Crystal record: KNa2AgO2 (I4/mmm)

This crystal was built from CsNa2CuO2 (I4/mmm; itself a constructed crystal) by replacing Cu by Ag, then replacing Cs by K.

Structure relaxed by PBEsol in the program VASP. Also run on that structure: the hybrid HSE06 (VASP). Relaxed separately: the machine-learned potential MACE-MPA-0 and r2SCAN (VASP).

Computing times, on virtual CPUs of a shared Intel Xeon server
Method | k-points | One run
PBEsol (VASP) | 10×10×10 | 2.6 min on 1 CPU
r2SCAN (VASP) | 10×10×10 | 2.5 min on 4 CPUs
MS0 (VASP) | 10×10×10 | 4.9 min on 2 CPUs
HSE06 (VASP) | 10×10×10 | 2.7 h on 16 CPUs
RPA@r2SCAN (VASP) | n/a | 44 min on 16 CPUs
MACE-MPA-0 | n/a | under 1 s on 1 CPU
One run is the wall time to compute the 6-atom cell from scratch, at fixed geometry with those k-points, plus any analysis of its bands, orbitals and charges, which differs between methods. HSE06 (VASP) takes its exact exchange from every second k-point along each axis. The RPA's time for a cell covers about twenty starts of its program, on the primitive cell and several k-meshes, which count as one run.

Property | Method and value
Band gap (eV) | PBEsol gives 1.73, HSE06 gives 3.08, r2SCAN gives 2.10
Formation energy (eV/atom) | PBEsol gives −1.012, MACE-MPA-0 gives −1.075, r2SCAN gives −1.126
Volume per atom (Å³) | PBEsol gives 17.35, MACE-MPA-0 gives 18.49, r2SCAN gives 17.27
Bulk modulus (GPa) | PBEsol gives 41, MACE-MPA-0 gives 33
Harmonic-mean electron mass (m_e) | PBEsol gives 0.879, r2SCAN gives 0.906
Shear modulus (GPa) | PBEsol gives 14, MACE-MPA-0 gives 9
Highest TO phonon at Γ (cm⁻¹) | PBEsol gives 534, MACE-MPA-0 gives 498

In PBEsol the gap is indirect; the valence edge is mainly O p and Ag d; the conduction edge is mainly Ag d and O p.

At 0 K, PBEsol finds no imaginary vibration at the zone centre. The RPA's numerical error is about 5 meV per atom in a crystal with a clear gap and 15 in one without, or at times three times that, so it doesn't resolve smaller differences. In RPA@r2SCAN (VASP), at the PBEsol geometry and so with some strain energy, this crystal's formation energy from the elements is −1.122 eV/atom.

data_KNa2AgO2
_symmetry_space_group_name_H-M 'I4/mmm'
_symmetry_Int_Tables_number 139
_cell_length_a 4.732
_cell_length_b 4.732
_cell_length_c 9.298
_cell_angle_alpha 90
_cell_angle_beta 90
_cell_angle_gamma 90
loop_
_atom_site_label
_atom_site_fract_x
_atom_site_fract_y
_atom_site_fract_z
O1 0 0 0.2862
Na1 0 0.5 0.25
Ag1 0 0 0.5
K1 0 0 0

Na has 4 O at 2.39 Å.